Relaxed point defects in NaCuCdGeS4 (I-4)

Each is one defect in a periodic cell, named by the atoms that it adds and removes. Nearby atoms may have rearranged, and its site needn't be the most stable one. Unless it was free, the lattice is the bulk crystal's, which may come from another functional.

One Cu vacancy (Cd12Cu11Ge12Na12S48, charge -1), relaxed in r2SCAN:
95
Lattice="-8.4493 -8.4493 -5.5769 8.4493 -8.4493 -5.5769 5.6329 -5.6329 11.1539" pbc="T T T"
S 1.714 -15.488 -9.756
Cd -0.027 -14.183 -8.335
S 1.387 -17.903 -7.07
S -4.218 -12.412 -7.003
S 1.402 -12.431 -7.022
Na -2.755 -14.128 -5.576
Cu 0.006 -11.301 -5.569
Cu 5.603 -11.283 -5.579
Na 2.796 -8.505 -5.574
Na 2.766 -14.181 -5.537
S -4.473 -9.864 -4.178
S 6.702 -9.85 -4.162
S 4.452 -7.038 -4.167
S 4.453 -18.292 -4.121
S 1 -15.484 -4.08
S -1.129 -12.658 -4.082
S 4.477 -12.694 -4.146
S 1.099 -9.875 -4.11
S -1.124 -7.042 -4.113
Cd 2.706 -16.861 -2.796
Ge 5.615 -14.068 -2.78
Cd -2.834 -11.266 -2.768
Cd 2.821 -11.269 -2.765
Cd 8.451 -11.166 -2.77
Ge -5.631 -8.477 -2.836
Ge -0.011 -8.456 -2.767
Ge 5.608 -8.408 -2.808
Cd -2.836 -5.63 -2.788
Cd 2.804 -5.633 -2.783
Ge 0.019 -14.061 -2.736
S 7.023 -12.928 -1.458
S 4.206 -9.552 -1.458
S 7.026 -7.418 -1.464
S -4.229 -7.335 -1.483
S 4.207 -20.825 -1.434
S -1.422 -15.157 -1.389
S 4.209 -15.198 -1.444
S 1.407 -12.919 -1.381
S -1.421 -9.564 -1.415
S 1.394 -7.323 -1.425
S -1.42 -3.938 -1.44
Na -0.005 -16.882 0.022
Na 5.604 -16.902 0
Cu 2.829 -14.073 0.019
Cu 8.413 -14.057 0.004
Na -0.011 -11.24 0.047
Na 5.684 -11.177 0.032
Na 11.134 -11.196 -0.008
Cu -2.857 -8.448 0.008
Cu 2.84 -8.413 0.014
Na -0.008 -5.623 0.027
Cu 2.813 -2.83 -0.001
S 7.308 -15.505 1.441
S 3.964 -12.649 1.437
S -1.722 -7.038 1.449
S 3.941 -18.326 1.462
S 1.711 -15.487 1.469
S -1.729 -12.656 1.459
S 9.531 -12.685 1.49
S 1.711 -9.826 1.455
S 7.411 -9.841 1.492
S 3.951 -7.021 1.488
S 1.681 -4.206 1.463
Ge 2.821 -16.923 2.802
Ge 8.422 -16.925 2.787
Cd -0.013 -14.07 2.786
Cd 5.626 -14.089 2.793
Cd 11.234 -14.075 2.801
Ge 8.396 -11.267 2.834
Ge -2.858 -11.24 2.79
Ge 2.837 -11.246 2.783
Cd 5.719 -8.457 2.788
Cd -0.007 -8.427 2.79
Ge 2.809 -5.608 2.805
S 4.234 -15.8 4.139
S 9.838 -15.809 4.123
S 1.413 -12.367 4.112
S -1.425 -10.128 4.12
S 4.232 -10.131 4.14
S 1.386 -6.729 4.142
S 7.018 -12.427 4.184
S 9.833 -10.158 4.174
S 4.17 -4.467 4.18
Na 2.836 -14.064 5.547
Cu -0.002 -11.25 5.546
Na 14.067 -14.082 5.573
Cu 5.616 -11.264 5.592
Cu 11.256 -11.262 5.593
Na 2.81 -8.432 5.569
Cu 5.593 -5.596 5.592
S 1.111 -9.853 7.003
S 6.736 -9.853 7.029
S 4.495 -7.026 7.038
Ge 5.617 -8.443 8.372
S 7.042 -7.335 9.71
